Relaxed structures from a DFT study of the aqueous cleavage of the Si-N bond of Si(OH)3-N(SiH3)2 (a cluster model of silicon nitride) by HF; 3 further explicit waters

They can include metastable forms and fragments. Learned potentials proposed many of the starting structures.

The reactants' complex (1 F, 16 H, 1 N, 6 O and 3 Si atoms, singlet), relaxed in B3LYP-D4 in a continuum of water:
27
pbc="F F F"
O -0.221 1.171 -1.208
Si -0.626 -0.004 -0.111
O 0.245 0.323 1.224
O -0.337 -1.475 -0.759
N -2.276 0.077 0.358
Si -3.555 -0.09 -0.818
Si -2.705 0.258 2.044
F 1.925 -1.774 -2.141
O 2.613 -0.931 1.688
O 3.38 -0.391 -0.885
O 2.397 2.053 -1.33
H -0.586 1.121 -2.105
H 1.095 -0.146 1.407
H 0.477 -1.61 -1.301
H -4.312 -1.353 -0.625
H -2.939 -0.095 -2.167
H -4.512 1.04 -0.72
H -4.188 0.202 2.104
H -2.255 1.557 2.599
H -2.153 -0.836 2.878
H 2.602 -1.148 -1.581
H 3.142 -0.557 2.411
H 2.535 -1.877 1.891
H 3.188 -0.589 0.065
H 3.075 0.551 -1.027
H 2.558 2.688 -0.616
H 1.437 1.837 -1.273

The products' complex (1 F, 16 H, 1 N, 6 O and 3 Si atoms, singlet), relaxed in B3LYP-D4 in a continuum of water:
27
pbc="F F F"
O -0.825 0.34 -1.952
Si -2.039 0.652 -0.921
O -1.896 -0.186 0.468
O -2.289 2.215 -0.605
N 1.384 -0.924 -0.761
Si 2.017 0.304 0.309
Si 2.28 -1.698 -2.043
F -3.376 0.197 -1.7
O -0.859 3.379 1.311
O -1.055 1.093 2.8
O -0.777 -2.608 0.498
H 0.731 -1.571 -0.292
H -1.34 0.563 2.021
H -1.73 2.684 0.08
H 1.166 1.518 0.28
H 3.379 0.663 -0.154
H 2.07 -0.198 1.704
H 2.914 -0.641 -2.866
H 1.331 -2.487 -2.864
H 3.345 -2.608 -1.544
H -0.212 0.701 3.075
H -0.711 -3.006 1.381
H 0.059 3.489 1.018
H -1.199 -3.285 -0.056
H -0.835 2.613 1.939
H -1.532 -1.113 0.468
H -0.001 -0.088 -1.594

An intermediate (1 F, 16 H, 1 N, 6 O and 3 Si atoms, singlet), relaxed in B3LYP-D4 in a continuum of water:
27
pbc="F F F"
O -1.128 -1.314 -0.678
Si 0.261 -0.35 -0.563
O 1.379 -0.616 0.673
O -0.605 0.75 0.544
N 0.555 0.911 -1.749
Si 0.903 0.467 -3.396
Si 0.621 2.575 -1.249
F 1.11 -1.511 -1.564
O 1.158 -0.81 3.366
O -1.256 -0.122 2.785
O -2.309 -2.183 1.636
H -1.018 -2.069 -1.275
H 2.087 -1.219 0.404
H -1.441 1.069 0.173
H 0.687 1.669 -4.245
H 2.302 0.024 -3.627
H -0.019 -0.585 -3.889
H -0.716 3.184 -1.02
H 1.273 3.351 -2.336
H 1.436 2.762 -0.023
H -0.978 0.311 1.852
H 1.358 -0.709 2.399
H 1.677 -0.125 3.815
H -1.736 -0.971 2.486
H -0.362 -0.407 3.181
H -3.275 -2.167 1.554
H -1.96 -1.914 0.748

An intermediate (1 F, 16 H, 1 N, 6 O and 3 Si atoms, singlet), relaxed in B3LYP-D4 in a continuum of water:
27
pbc="F F F"
O -1 1.885 0.277
Si -1.664 0.374 0.584
O -2.721 -0.323 -0.501
O -1.048 -0.505 1.827
N -0.227 -0.304 -0.733
Si -0.002 0.816 -2.131
Si -0.505 -2.009 -1.238
F -2.909 1.01 1.541
O 1.263 -1.925 1.929
O 2.492 -0.003 0.454
O 1.572 2.436 1.203
H -1.53 2.628 0.604
H -3.654 -0.255 -0.253
H -0.227 -1.048 1.769
H -1.309 1.333 -2.572
H 0.587 0.005 -3.227
H 0.946 1.881 -1.763
H 0.823 -2.586 -1.552
H -1.338 -2.002 -2.457
H -1.135 -2.774 -0.146
H 1.516 2.533 2.166
H 1.353 -2.812 1.551
H 1.872 -1.35 1.411
H 3.236 0.062 -0.163
H 0.684 -0.272 -0.235
H 0.644 2.285 0.908
H 2.283 0.921 0.747
